Relaxed structures from a DFT study of the reaction Si-H* + HfCp(NMe2)3 → Si-NMe2* + HfH(C5H5)(NMe2)2 (ligand's swap with surface hydrogen) on Si(100)-(2×1), with one H on each dimer atom

They can include metastable forms and reference structures, such as a clean host or a free molecule. Learned potentials proposed many of the starting structures, and made any amorphous part.

A slab (C11H47HfN3Si56), relaxed in r2SCAN+rVV10 with the first 32 atoms held:
118
Lattice="10.8715 0 0 0 10.8715 0 0 0 30" pbc="T T F"
H 0.806 0.806 6.005
H 6.239 0.804 6
H 1.912 1.912 6.005
H 7.35 1.914 6
H 3.524 3.524 6.005
H 8.957 3.522 6
H 4.63 4.63 6.005
H 10.068 4.632 6
H 0.804 6.239 6
H 6.242 6.242 6.005
H 7.348 7.348 6.005
H 1.914 7.35 6
H 3.522 8.957 6
H 8.959 8.959 6.005
H 4.632 10.068 6
H 10.066 10.066 6.005
Si 0 0 6.928
Si 5.436 0 6.928
Si 2.718 2.718 6.928
Si 8.154 2.718 6.928
Si 0 5.436 6.928
Si 5.436 5.436 6.928
Si 2.718 8.154 6.928
Si 8.154 8.154 6.928
Si 4.077 1.359 8.287
Si 9.513 1.359 8.287
Si 1.359 4.077 8.287
Si 6.795 4.077 8.287
Si 4.077 6.795 8.287
Si 9.513 6.795 8.287
Si 1.359 9.513 8.287
Si 6.795 9.513 8.287
Si 8.131 0.023 9.645
Si 5.462 2.692 9.641
Si 10.848 2.741 9.644
Si 8.178 5.411 9.642
Si 2.694 5.459 9.644
Si 0.021 8.133 9.643
Si 5.412 8.178 9.644
Si 2.74 10.849 9.643
Si 1.358 1.358 10.919
Si 4.08 4.073 10.911
Si 6.797 6.794 10.914
Si 9.513 9.515 10.922
Si 6.796 1.359 11.087
Si 9.511 4.075 11.086
Si 1.356 6.797 11.082
Si 4.076 9.515 11.083
Si 10.868 0.006 12.241
Si 2.724 2.715 12.228
Si 5.437 5.433 12.224
Si 8.156 8.149 12.233
Si 5.434 0.001 12.486
Si 8.155 2.716 12.492
Si 10.868 5.439 12.482
Si 2.712 8.16 12.481
Si 9.587 1.283 13.745
Si 3.998 1.434 13.732
Si 1.438 4.001 13.707
Si 6.718 4.156 13.724
Si 4.148 6.717 13.706
Si 9.437 6.871 13.733
Si 6.872 9.434 13.719
Si 1.28 9.595 13.731
Si 0.517 2.224 14.942
Si 4.92 3.238 14.934
Si 3.217 4.936 14.931
Si 7.644 5.942 14.949
Si 5.935 7.64 14.924
Si 2.209 0.51 14.958
Si 10.365 8.664 14.952
Si 8.652 10.357 14.954
H 0.177 2.651 16.329
H 5.288 2.885 16.335
H 2.84 5.315 16.326
H 8.01 5.561 16.347
H 5.525 8.005 16.31
H 10.756 8.287 16.343
H 8.229 10.702 16.344
H 2.584 0.134 16.353
H 8.527 2.158 16.636
H 5.591 0.481 16.962
H 10.207 0.515 17.446
H 7.49 8.692 17.59
C 8.258 2.332 17.693
H 7.217 2.648 17.721
C 5.338 0.347 18.004
H 8.879 3.174 18.037
H 8.95 7.823 18.067
H 5.133 9.009 18.195
C 7.963 8.159 18.42
C 9.881 0.778 18.467
N 8.477 1.155 18.5
H 7.365 7.253 18.617
C 5.103 9.986 18.651
H 10.524 1.605 18.803
H 5.317 2.436 18.794
C 5.205 1.377 18.97
H 10.072 10.785 19.107
N 8.083 9.008 19.586
Hf 7.248 0.005 19.668
C 4.826 10.253 20.015
C 4.881 0.78 20.209
H 9.835 8.063 20.294
C 8.823 8.334 20.633
H 4.607 9.51 20.769
H 8.331 7.399 20.945
H 9.201 2.059 21.002
H 4.726 1.3 21.142
N 7.8 0.595 21.535
H 8.922 8.977 21.508
C 8.723 1.651 21.892
H 8.215 2.476 22.415
H 6.465 10.113 22.441
H 9.51 1.281 22.566
C 7.154 0.047 22.709
H 6.583 0.81 23.261
H 7.89 10.495 23.409

A slab (C11H47HfN3Si56), relaxed in r2SCAN+rVV10 with the first 32 atoms held:
118
Lattice="10.8715 0 0 0 10.8715 0 0 0 30" pbc="T T F"
H 0.806 0.806 6.005
H 6.239 0.804 6
H 1.912 1.912 6.005
H 7.35 1.914 6
H 3.524 3.524 6.005
H 8.957 3.522 6
H 4.63 4.63 6.005
H 10.068 4.632 6
H 0.804 6.239 6
H 6.242 6.242 6.005
H 7.348 7.348 6.005
H 1.914 7.35 6
H 3.522 8.957 6
H 8.959 8.959 6.005
H 4.632 10.068 6
H 10.066 10.066 6.005
Si 0 0 6.928
Si 5.436 0 6.928
Si 2.718 2.718 6.928
Si 8.154 2.718 6.928
Si 0 5.436 6.928
Si 5.436 5.436 6.928
Si 2.718 8.154 6.928
Si 8.154 8.154 6.928
Si 4.077 1.359 8.287
Si 9.513 1.359 8.287
Si 1.359 4.077 8.287
Si 6.795 4.077 8.287
Si 4.077 6.795 8.287
Si 9.513 6.795 8.287
Si 1.359 9.513 8.287
Si 6.795 9.513 8.287
Si 8.131 0.025 9.645
Si 5.463 2.692 9.641
Si 10.847 2.742 9.644
Si 8.177 5.413 9.644
Si 2.695 5.459 9.643
Si 0.019 8.133 9.643
Si 5.413 8.175 9.644
Si 2.742 10.848 9.643
Si 1.358 1.358 10.915
Si 4.081 4.073 10.91
Si 6.796 6.794 10.92
Si 9.511 9.516 10.921
Si 6.799 1.363 11.088
Si 9.51 4.076 11.087
Si 1.353 6.794 11.08
Si 4.079 9.513 11.083
Si 0.002 0.002 12.237
Si 2.721 2.717 12.223
Si 5.441 5.424 12.229
Si 8.148 8.16 12.237
Si 5.441 0.002 12.483
Si 8.155 2.722 12.499
Si 10.866 5.438 12.485
Si 2.713 8.152 12.474
Si 9.594 1.284 13.735
Si 4.003 1.436 13.715
Si 1.44 4.001 13.713
Si 6.718 4.157 13.746
Si 4.145 6.71 13.699
Si 9.429 6.875 13.727
Si 6.868 9.443 13.737
Si 1.286 9.585 13.725
Si 2.226 0.499 14.938
Si 0.532 2.206 14.933
Si 4.918 3.221 14.946
Si 3.223 4.931 14.937
Si 5.911 7.65 14.926
Si 10.366 8.66 14.944
Si 7.63 5.969 14.952
Si 8.668 10.365 14.952
H 2.605 0.13 16.336
H 0.203 2.601 16.333
H 5.269 2.819 16.339
H 2.84 5.317 16.328
H 5.47 7.991 16.308
H 10.743 8.279 16.34
H 8.008 5.646 16.357
H 8.325 10.749 16.354
H 7.728 3.111 16.495
H 5.962 10.57 16.764
H 8.912 1.951 17.096
H 7.594 8.742 17.326
C 8.369 2.862 17.358
H 9.107 3.676 17.453
C 5.82 10.689 17.851
H 5.534 0.856 18.035
H 6.172 4.161 18.071
H 4.973 10.046 18.136
C 7.356 8.95 18.384
H 10.236 10.016 18.479
H 10.79 1.765 18.595
N 7.593 2.675 18.56
H 6.515 8.291 18.646
N 7.021 10.337 18.595
C 6.847 3.869 18.891
H 8.216 8.653 18.981
H 7.511 4.731 19.072
C 10.118 10.652 19.344
C 10.403 1.161 19.401
Hf 7.871 0.98 19.68
H 6.241 3.708 19.783
C 9.624 10.254 20.611
H 5.126 10.663 20.643
C 10.081 1.621 20.702
H 9.312 9.26 20.892
H 10.186 2.637 21.054
N 6.506 1.284 21.155
C 5.296 0.535 21.422
C 9.61 0.519 21.452
H 4.418 1.196 21.463
H 7.66 2.842 21.979
C 6.754 2.265 22.19
H 5.925 2.984 22.268
H 5.35 0.01 22.388
H 9.278 0.543 22.479
H 6.875 1.8 23.181

A slab (C11H47HfN3Si56), relaxed in r2SCAN+rVV10 with the first 32 atoms held:
118
Lattice="10.8715 0 0 0 10.8715 0 0 0 30" pbc="T T F"
H 0.806 0.806 6.005
H 6.239 0.804 6
H 1.912 1.912 6.005
H 7.35 1.914 6
H 3.524 3.524 6.005
H 8.957 3.522 6
H 4.63 4.63 6.005
H 10.068 4.632 6
H 0.804 6.239 6
H 6.242 6.242 6.005
H 7.348 7.348 6.005
H 1.914 7.35 6
H 3.522 8.957 6
H 8.959 8.959 6.005
H 4.632 10.068 6
H 10.066 10.066 6.005
Si 0 0 6.928
Si 5.436 0 6.928
Si 2.718 2.718 6.928
Si 8.154 2.718 6.928
Si 0 5.436 6.928
Si 5.436 5.436 6.928
Si 2.718 8.154 6.928
Si 8.154 8.154 6.928
Si 4.077 1.359 8.287
Si 9.513 1.359 8.287
Si 1.359 4.077 8.287
Si 6.795 4.077 8.287
Si 4.077 6.795 8.287
Si 9.513 6.795 8.287
Si 1.359 9.513 8.287
Si 6.795 9.513 8.287
Si 8.131 0.025 9.645
Si 5.462 2.692 9.641
Si 10.847 2.741 9.644
Si 8.177 5.412 9.643
Si 2.695 5.459 9.644
Si 0.02 8.133 9.643
Si 5.413 8.176 9.644
Si 2.742 10.848 9.642
Si 1.358 1.358 10.915
Si 4.081 4.075 10.912
Si 6.795 6.792 10.918
Si 9.511 9.515 10.922
Si 6.798 1.363 11.088
Si 9.508 4.074 11.086
Si 1.354 6.796 11.08
Si 4.079 9.515 11.082
Si 0.002 0.002 12.237
Si 2.721 2.717 12.224
Si 5.441 5.427 12.232
Si 8.147 8.157 12.234
Si 5.439 0.003 12.485
Si 8.154 2.72 12.499
Si 10.865 5.437 12.481
Si 2.715 8.156 12.475
Si 9.592 1.281 13.736
Si 4.001 1.438 13.72
Si 1.437 4.003 13.709
Si 6.718 4.156 13.747
Si 4.147 6.715 13.703
Si 9.429 6.872 13.723
Si 6.868 9.44 13.732
Si 1.288 9.589 13.726
Si 2.222 0.504 14.945
Si 0.525 2.213 14.933
Si 4.911 3.231 14.945
Si 3.216 4.937 14.932
Si 5.916 7.653 14.933
Si 10.369 8.656 14.938
Si 8.668 10.355 14.948
Si 7.634 5.966 14.952
H 2.603 0.135 16.341
H 0.178 2.615 16.327
H 5.249 2.852 16.348
H 2.834 5.32 16.325
H 5.487 8.008 16.315
H 10.746 8.274 16.333
H 8.013 5.631 16.355
H 8.339 10.716 16.359
H 6.103 10.594 16.822
H 8.676 2.03 17.067
H 7.413 3.262 17.087
H 10.671 0.256 17.308
H 9.071 3.692 17.544
H 7.632 8.615 17.464
C 8.307 2.902 17.619
C 6.093 10.864 17.893
H 6.018 1.079 17.961
H 5.175 10.427 18.316
C 10.715 0.251 18.387
C 7.37 8.947 18.486
N 7.274 10.386 18.584
H 6.413 8.465 18.735
H 0.287 2.377 18.883
H 10.317 8.989 18.873
N 8.004 2.561 18.991
C 0.107 1.366 19.216
H 8.123 8.548 19.167
C 10.523 9.991 19.217
H 6.563 4.078 19.263
Hf 8.577 0.722 19.638
C 7.493 3.701 19.717
H 8.209 4.538 19.717
C 0.06 0.925 20.559
H 5.964 0.917 20.599
C 10.656 10.406 20.558
H 7.286 3.433 20.753
H 0.206 1.546 21.43
H 10.55 9.778 21.43
N 7.851 0.74 21.54
C 6.397 0.805 21.597
H 5.966 10.769 22.045
H 6.062 1.662 22.199
C 8.396 0.645 22.873
H 9.482 0.586 22.853
H 8.016 10.629 23.402
H 8.118 1.519 23.481

A slab (C11H47HfN3Si56), relaxed in r2SCAN+rVV10 with the first 32 atoms held:
118
Lattice="10.8715 0 0 0 10.8715 0 0 0 30" pbc="T T F"
H 0.806 0.806 6.006
H 6.239 0.804 6
H 1.912 1.912 6.006
H 7.35 1.914 6
H 3.524 3.524 6.006
H 8.957 3.522 6
H 4.63 4.63 6.006
H 10.068 4.632 6
H 0.804 6.239 6
H 6.242 6.242 6.006
H 7.348 7.348 6.006
H 1.914 7.35 6
H 3.522 8.957 6
H 8.959 8.959 6.006
H 4.632 10.068 6
H 10.066 10.066 6.006
Si 0 0 6.928
Si 5.436 0 6.928
Si 2.718 2.718 6.928
Si 8.154 2.718 6.928
Si 0 5.436 6.928
Si 5.436 5.436 6.928
Si 2.718 8.154 6.928
Si 8.154 8.154 6.928
Si 4.077 1.359 8.287
Si 9.513 1.359 8.287
Si 1.359 4.077 8.287
Si 6.795 4.077 8.287
Si 4.077 6.795 8.287
Si 9.513 6.795 8.287
Si 1.359 9.513 8.287
Si 6.795 9.513 8.287
Si 8.129 0.024 9.644
Si 5.46 2.695 9.644
Si 10.85 2.74 9.644
Si 8.178 5.41 9.642
Si 2.696 5.458 9.644
Si 0.025 8.132 9.643
Si 5.411 8.179 9.642
Si 2.74 10.85 9.644
Si 1.36 1.36 10.922
Si 4.077 4.075 10.919
Si 6.794 6.794 10.91
Si 9.515 9.515 10.916
Si 6.792 1.358 11.086
Si 9.512 4.073 11.083
Si 1.362 6.797 11.083
Si 4.077 9.517 11.085
Si 10.867 0.005 12.237
Si 2.724 2.713 12.24
Si 5.435 5.44 12.229
Si 8.154 8.15 12.221
Si 5.433 0.002 12.491
Si 8.154 2.714 12.486
Si 0.003 5.434 12.476
Si 2.72 8.159 12.486
Si 9.582 1.279 13.738
Si 4 1.434 13.747
Si 1.436 4.003 13.719
Si 6.718 4.155 13.716
Si 4.157 6.724 13.725
Si 9.439 6.867 13.71
Si 6.877 9.433 13.711
Si 1.282 9.594 13.724
Si 0.502 2.222 14.945
Si 4.928 3.242 14.942
Si 3.221 4.938 14.938
Si 7.656 5.938 14.934
Si 5.96 7.643 14.933
Si 10.363 8.654 14.929
Si 8.653 10.35 14.947
Si 2.196 0.512 14.956
H 0.138 2.619 16.338
H 5.317 2.911 16.343
H 2.844 5.314 16.335
H 8.034 5.561 16.33
H 5.618 8.023 16.332
H 10.758 8.248 16.311
H 8.246 10.674 16.346
H 2.545 0.131 16.357
H 5.285 10.826 16.43
H 10.387 0.174 17.264
H 6.411 0.924 17.392
C 5.503 0.319 17.451
H 4.086 8.986 17.494
H 8.699 1.947 17.611
H 4.672 0.984 17.733
H 9.135 7.7 18.067
C 10.225 10.725 18.308
H 6.559 7.053 18.378
H 10.423 9.656 18.355
N 5.652 10.098 18.386
C 4.419 9.349 18.479
C 8.681 1.609 18.661
N 8.891 0.172 18.759
H 0.114 0.376 18.91
H 3.602 9.974 18.874
C 8.574 7.767 18.988
H 7.722 1.9 19.096
H 4.525 8.486 19.137
H 9.471 2.162 19.191
C 7.216 7.416 19.153
Hf 7.339 9.936 19.537
C 9.065 8.22 20.238
H 10.066 8.568 20.44
C 6.86 7.669 20.498
H 4.749 0.513 20.62
H 5.887 7.517 20.942
N 6.785 0.306 21.059
C 8.006 8.163 21.171
C 5.467 0.796 21.391
H 5.459 1.894 21.475
H 8.757 0.34 21.79
C 7.758 0.697 22.057
H 7.818 1.793 22.15
H 8.054 8.452 22.21
H 5.108 0.401 22.354
H 7.514 0.3 23.055

A slab (C2H29NSi56), relaxed in r2SCAN+rVV10 with the first 32 atoms held:
88
Lattice="10.8715 0 0 0 10.8715 0 0 0 30" pbc="T T F"
H 0.806 0.806 6.005
H 6.239 0.804 6
H 1.912 1.912 6.005
H 7.35 1.914 6
H 3.524 3.524 6.005
H 8.957 3.522 6
H 4.63 4.63 6.005
H 10.068 4.632 6
H 0.804 6.239 6
H 6.242 6.242 6.005
H 7.348 7.348 6.005
H 1.914 7.35 6
H 3.522 8.957 6
H 8.959 8.959 6.005
H 4.632 10.068 6
H 10.066 10.066 6.005
Si 0 0 6.928
Si 5.436 0 6.928
Si 2.718 2.718 6.928
Si 8.154 2.718 6.928
Si 0 5.436 6.928
Si 5.436 5.436 6.928
Si 2.718 8.154 6.928
Si 8.154 8.154 6.928
Si 4.077 1.359 8.287
Si 9.513 1.359 8.287
Si 1.359 4.077 8.287
Si 6.795 4.077 8.287
Si 4.077 6.795 8.287
Si 9.513 6.795 8.287
Si 1.359 9.513 8.287
Si 6.795 9.513 8.287
Si 8.13 0.023 9.644
Si 5.46 2.693 9.644
Si 10.848 2.741 9.642
Si 8.175 5.415 9.644
Si 2.695 5.458 9.643
Si 0.022 8.13 9.643
Si 5.414 8.178 9.644
Si 2.741 10.849 9.642
Si 1.358 1.358 10.917
Si 4.077 4.075 10.916
Si 6.799 6.801 10.922
Si 9.511 9.511 10.918
Si 6.792 1.356 11.087
Si 9.508 4.074 11.081
Si 1.359 6.794 11.082
Si 4.081 9.518 11.081
Si 2.718 2.716 12.233
Si 5.438 5.435 12.229
Si 8.153 8.162 12.245
Si 0.001 10.867 12.232
Si 8.153 2.714 12.486
Si 10.869 5.43 12.477
Si 2.724 8.156 12.475
Si 5.44 10.867 12.492
Si 9.591 1.278 13.725
Si 4.001 1.435 13.728
Si 1.43 3.998 13.719
Si 6.717 4.153 13.727
Si 4.156 6.722 13.714
Si 9.44 6.863 13.721
Si 6.887 9.455 13.75
Si 1.29 9.586 13.717
Si 2.209 0.505 14.944
Si 0.508 2.209 14.943
Si 4.911 3.243 14.938
Si 3.213 4.943 14.929
Si 7.647 5.945 14.942
Si 5.943 7.649 14.936
Si 10.387 8.639 14.933
Si 8.706 10.368 14.993
H 8.07 1.993 16.181
H 2.586 0.126 16.339
H 0.127 2.59 16.337
H 5.262 2.898 16.347
H 2.84 5.319 16.326
H 8.022 5.567 16.339
H 5.547 7.998 16.333
H 10.791 8.252 16.32
N 8.43 10.842 16.634
C 7.811 1.247 16.937
H 6.714 1.176 16.98
H 8.615 8.891 17.397
C 8.137 9.84 17.645
H 7.057 9.662 17.747
H 8.162 1.616 17.907
H 8.518 10.167 18.619

A slab (C2H29NSi56), relaxed in r2SCAN+rVV10 with the first 32 atoms held:
88
Lattice="10.8715 0 0 0 10.8715 0 0 0 30" pbc="T T F"
H 0.806 0.806 6.005
H 6.239 0.804 6
H 1.912 1.912 6.005
H 7.35 1.914 6
H 3.524 3.524 6.005
H 8.957 3.522 6
H 4.63 4.63 6.005
H 10.068 4.632 6
H 0.804 6.239 6
H 6.242 6.242 6.005
H 7.348 7.348 6.005
H 1.914 7.35 6
H 3.522 8.957 6
H 8.959 8.959 6.005
H 4.632 10.068 6
H 10.066 10.066 6.005
Si 0 0 6.928
Si 5.436 0 6.928
Si 2.718 2.718 6.928
Si 8.154 2.718 6.928
Si 0 5.436 6.928
Si 5.436 5.436 6.928
Si 2.718 8.154 6.928
Si 8.154 8.154 6.928
Si 4.077 1.359 8.287
Si 9.513 1.359 8.287
Si 1.359 4.077 8.287
Si 6.795 4.077 8.287
Si 4.077 6.795 8.287
Si 9.513 6.795 8.287
Si 1.359 9.513 8.287
Si 6.795 9.513 8.287
Si 8.13 0.023 9.644
Si 5.46 2.693 9.644
Si 10.848 2.741 9.643
Si 8.175 5.415 9.644
Si 2.695 5.458 9.643
Si 0.023 8.13 9.643
Si 5.414 8.178 9.643
Si 2.741 10.849 9.642
Si 1.358 1.359 10.917
Si 4.078 4.075 10.917
Si 6.799 6.801 10.921
Si 9.511 9.511 10.918
Si 6.792 1.356 11.087
Si 9.508 4.074 11.081
Si 1.359 6.794 11.082
Si 4.081 9.518 11.081
Si 2.718 2.716 12.233
Si 5.438 5.436 12.229
Si 8.153 8.162 12.244
Si 0.001 10.867 12.231
Si 8.153 2.714 12.487
Si 10.868 5.43 12.477
Si 2.724 8.157 12.474
Si 5.441 10.867 12.493
Si 9.59 1.277 13.726
Si 4.001 1.436 13.73
Si 1.429 3.998 13.72
Si 6.716 4.154 13.728
Si 4.155 6.723 13.714
Si 9.44 6.863 13.721
Si 6.888 9.454 13.75
Si 1.291 9.587 13.717
Si 2.209 0.506 14.945
Si 0.506 2.209 14.944
Si 4.91 3.245 14.939
Si 3.211 4.944 14.929
Si 7.647 5.945 14.943
Si 5.943 7.649 14.936
Si 10.39 8.637 14.933
Si 8.708 10.364 14.994
H 7.991 1.973 16.151
H 2.585 0.125 16.339
H 0.126 2.591 16.337
H 5.259 2.905 16.349
H 2.838 5.321 16.325
H 8.022 5.567 16.34
H 5.547 8.001 16.333
H 10.797 8.248 16.318
N 8.424 10.844 16.632
H 6.649 1.104 16.919
C 7.742 1.223 16.907
H 8.67 8.909 17.42
C 8.165 9.846 17.657
H 7.091 9.637 17.766
H 8.049 1.615 17.883
H 8.54 10.197 18.625

A slab (C2H29NSi56), relaxed in r2SCAN+rVV10 with the first 32 atoms held:
88
Lattice="10.8715 0 0 0 10.8715 0 0 0 30" pbc="T T F"
H 0.806 0.806 6.006
H 6.239 0.804 6
H 1.912 1.912 6.006
H 7.35 1.914 6
H 3.524 3.524 6.006
H 8.957 3.522 6
H 4.63 4.63 6.006
H 10.068 4.632 6
H 0.804 6.239 6
H 6.242 6.242 6.006
H 7.348 7.348 6.006
H 1.914 7.35 6
H 3.522 8.957 6
H 8.959 8.959 6.006
H 4.632 10.068 6
H 10.066 10.066 6.006
Si 0 0 6.928
Si 5.436 0 6.928
Si 2.718 2.718 6.928
Si 8.154 2.718 6.928
Si 0 5.436 6.928
Si 5.436 5.436 6.928
Si 2.718 8.154 6.928
Si 8.154 8.154 6.928
Si 4.077 1.359 8.287
Si 9.513 1.359 8.287
Si 1.359 4.077 8.287
Si 6.795 4.077 8.287
Si 4.077 6.795 8.287
Si 9.513 6.795 8.287
Si 1.359 9.513 8.287
Si 6.795 9.513 8.287
Si 8.131 0.024 9.645
Si 5.461 2.694 9.644
Si 10.848 2.74 9.644
Si 8.177 5.413 9.642
Si 2.695 5.459 9.643
Si 0.024 8.131 9.643
Si 5.413 8.178 9.643
Si 2.738 10.85 9.644
Si 1.352 1.355 10.922
Si 4.078 4.076 10.917
Si 6.795 6.796 10.916
Si 9.515 9.514 10.918
Si 6.797 1.361 11.087
Si 9.508 4.073 11.081
Si 1.36 6.795 11.082
Si 4.08 9.517 11.081
Si 10.863 0.001 12.246
Si 2.718 2.715 12.229
Si 5.437 5.436 12.232
Si 8.159 8.153 12.231
Si 5.439 0.001 12.486
Si 8.159 2.714 12.492
Si 10.869 5.43 12.475
Si 2.724 8.157 12.477
Si 4 1.437 13.727
Si 1.431 3.998 13.715
Si 6.719 4.153 13.727
Si 4.155 6.724 13.719
Si 9.439 6.863 13.717
Si 6.876 9.434 13.724
Si 1.29 9.585 13.721
Si 9.57 1.266 13.751
Si 2.209 0.507 14.943
Si 0.505 2.211 14.937
Si 4.912 3.243 14.938
Si 3.211 4.941 14.93
Si 7.648 5.944 14.943
Si 5.945 7.646 14.942
Si 10.386 8.639 14.933
Si 8.656 10.319 14.994
H 6.157 0.08 16.173
H 2.587 0.131 16.34
H 0.154 2.606 16.334
H 5.258 2.892 16.346
H 2.836 5.314 16.326
H 8.028 5.567 16.338
H 5.564 8.027 16.336
H 10.773 8.234 16.319
N 8.177 10.592 16.633
C 6.896 0.328 16.939
H 6.963 1.424 17.003
H 10.125 10.403 17.402
C 9.172 0 17.654
H 9.345 1.078 17.777
H 6.522 10.829 17.9
H 8.843 10.471 18.619

A slab (C2H29NSi56), relaxed in r2SCAN+rVV10 with the first 32 atoms held:
88
Lattice="10.8715 0 0 0 10.8715 0 0 0 30" pbc="T T F"
H 0.806 0.806 6.005
H 6.239 0.804 6
H 1.912 1.912 6.005
H 7.35 1.914 6
H 3.524 3.524 6.005
H 8.957 3.522 6
H 4.63 4.63 6.005
H 10.068 4.632 6
H 0.804 6.239 6
H 6.242 6.242 6.005
H 7.348 7.348 6.005
H 1.914 7.35 6
H 3.522 8.957 6
H 8.959 8.959 6.005
H 4.632 10.068 6
H 10.066 10.066 6.005
Si 0 0 6.928
Si 5.436 0 6.928
Si 2.718 2.718 6.928
Si 8.154 2.718 6.928
Si 0 5.436 6.928
Si 5.436 5.436 6.928
Si 2.718 8.154 6.928
Si 8.154 8.154 6.928
Si 4.077 1.359 8.287
Si 9.513 1.359 8.287
Si 1.359 4.077 8.287
Si 6.795 4.077 8.287
Si 4.077 6.795 8.287
Si 9.513 6.795 8.287
Si 1.359 9.513 8.287
Si 6.795 9.513 8.287
Si 8.13 0.023 9.645
Si 5.46 2.693 9.644
Si 10.848 2.741 9.643
Si 8.175 5.415 9.644
Si 2.695 5.458 9.643
Si 0.022 8.13 9.643
Si 5.414 8.178 9.643
Si 2.742 10.849 9.642
Si 1.359 1.359 10.916
Si 4.078 4.075 10.917
Si 6.798 6.801 10.921
Si 9.511 9.51 10.918
Si 6.792 1.356 11.087
Si 9.508 4.074 11.08
Si 1.359 6.794 11.082
Si 4.082 9.518 11.082
Si 2.718 2.716 12.233
Si 5.439 5.435 12.229
Si 8.152 8.162 12.245
Si 0.003 10.867 12.23
Si 8.152 2.715 12.486
Si 10.868 5.43 12.477
Si 2.724 8.157 12.474
Si 5.441 10.867 12.494
Si 9.592 1.279 13.721
Si 4 1.435 13.73
Si 1.429 3.998 13.72
Si 6.716 4.153 13.728
Si 4.156 6.723 13.713
Si 9.44 6.863 13.721
Si 1.292 9.586 13.717
Si 6.888 9.455 13.752
Si 2.209 0.504 14.946
Si 0.507 2.209 14.944
Si 4.909 3.244 14.939
Si 3.212 4.944 14.928
Si 7.646 5.945 14.944
Si 5.941 7.649 14.937
Si 10.388 8.638 14.932
Si 8.71 10.37 14.99
H 8.118 2.01 16.183
H 2.585 0.122 16.341
H 0.124 2.591 16.336
H 5.254 2.902 16.35
H 2.839 5.32 16.325
H 8.022 5.568 16.341
H 5.544 7.997 16.334
H 10.791 8.252 16.319
N 8.435 10.851 16.628
H 6.725 1.207 16.931
C 7.824 1.262 16.923
H 8.597 8.899 17.389
C 8.133 9.855 17.642
H 7.051 9.693 17.752
H 8.15 1.616 17.907
H 8.526 10.174 18.613

A molecule (C9H18HfN2), relaxed in r2SCAN+rVV10:
30
C9H18HfN2
H -0.084 -0.646 -2.311
Hf -0.073 -0.35 -0.48
C 0.05 -1.851 1.508
C -1.317 -1.757 1.142
C -1.47 -2.39 -0.111
C -0.205 -2.885 -0.516
C 0.728 -2.564 0.492
H 0.487 -1.456 2.413
H -2.096 -1.273 1.712
H -2.386 -2.469 -0.677
H 0.004 -3.401 -1.439
H 1.785 -2.783 0.468
C -1.118 2.526 0.302
N -1.347 1.217 -0.269
C -2.745 1.021 -0.597
H -1.387 3.325 -0.404
H -1.72 2.681 1.209
H -0.069 2.65 0.573
H -2.91 0.032 -1.035
H -3.392 1.113 0.289
H -3.09 1.757 -1.336
C 2.892 0.138 0.794
N 1.755 0.369 -0.059
C 1.982 1.466 -0.99
H 3.137 1.031 1.386
H 2.693 -0.68 1.486
H 3.789 -0.118 0.211
H 1.105 1.616 -1.639
H 2.832 1.266 -1.655
H 2.167 2.414 -0.466
